Relaxed surfaces of ErAl2Ge2 (P-3m1)

Miller indices refer to the conventional cell with roughly a = 4.2 Å, c = 6.6 Å. A slab's termination, or an adsorbate's site, needn't be the most stable one. Unless it was free, the lattice is the bulk crystal's, which may come from another functional.

A (0001) slab (4 Al, 2 Er and 4 Ge atoms), relaxed in RPBE:
10
Lattice="4.3194 0 0 -2.1597 3.7407 0 0 0 26.5047" pbc="T T F"
Al 0 2.494 7.767
Ge 2.16 1.247 7.998
Er 0 0 9.967
Ge 0 2.494 11.633
Al 2.16 1.247 12.272
Al 0 2.494 14.233
Ge 2.16 1.247 14.872
Er 0 0 16.538
Ge 0 2.494 18.506
Al 2.16 1.247 18.737

A (0001) slab with N added as an adsorbate (12 Al, 6 Er, 12 Ge and 1 N atoms), relaxed in RPBE with the first 21 atoms held:
31
Lattice="0 7.4814 0 -6.479 3.7407 0 0 0 26.5047" pbc="T T F"
Al -4.319 2.494 6.517
Al 0 2.494 6.517
Al -2.16 6.234 6.517
Ge -2.16 1.247 6.748
Ge -4.319 4.988 6.748
Ge 0 4.988 6.748
Er 0 0 8.717
Er -2.16 3.741 8.717
Er -4.319 7.481 8.717
Ge -4.319 2.494 10.383
Ge 0 2.494 10.383
Ge -2.16 6.234 10.383
Al -2.16 1.247 11.022
Al -4.319 4.988 11.022
Al 0 4.988 11.022
Al -4.319 2.494 12.983
Al 0 2.494 12.983
Al -2.16 6.234 12.983
Ge -2.16 1.247 13.622
Ge -4.319 4.988 13.622
Ge 0 4.988 13.622
Er -4.319 7.481 15.181
Er -6.245 3.68 15.511
Er -2.394 3.68 15.511
N -4.319 3.686 16.73
Ge -0.078 2.522 17.187
Ge -2.081 6.263 17.187
Ge -4.319 9.401 17.481
Al -4.319 5.306 17.583
Al -0.132 4.867 17.882
Al -2.028 8.608 17.882

A (0001) slab (12 Al, 6 Er and 12 Ge atoms), relaxed in RPBE with the first 21 atoms held:
30
Lattice="0 7.4814 0 -6.479 3.7407 0 0 0 26.5047" pbc="T T F"
Al -4.319 2.494 6.517
Al 0 2.494 6.517
Al -2.16 6.234 6.517
Ge -2.16 1.247 6.748
Ge -4.319 4.988 6.748
Ge 0 4.988 6.748
Er 0 0 8.717
Er -2.16 3.741 8.717
Er -4.319 7.481 8.717
Ge -4.319 2.494 10.383
Ge 0 2.494 10.383
Ge -2.16 6.234 10.383
Al -2.16 1.247 11.022
Al -4.319 4.988 11.022
Al 0 4.988 11.022
Al -4.319 2.494 12.983
Al 0 2.494 12.983
Al -2.16 6.234 12.983
Ge -2.16 1.247 13.622
Ge -4.319 4.988 13.622
Ge 0 4.988 13.622
Er -2.16 3.734 15.289
Er -4.319 7.476 15.288
Er 0 7.475 15.289
Ge -0.003 2.482 17.239
Ge -2.157 6.223 17.239
Ge -4.319 9.959 17.236
Al -4.319 4.974 17.473
Al 0 4.974 17.496
Al -2.16 8.715 17.496
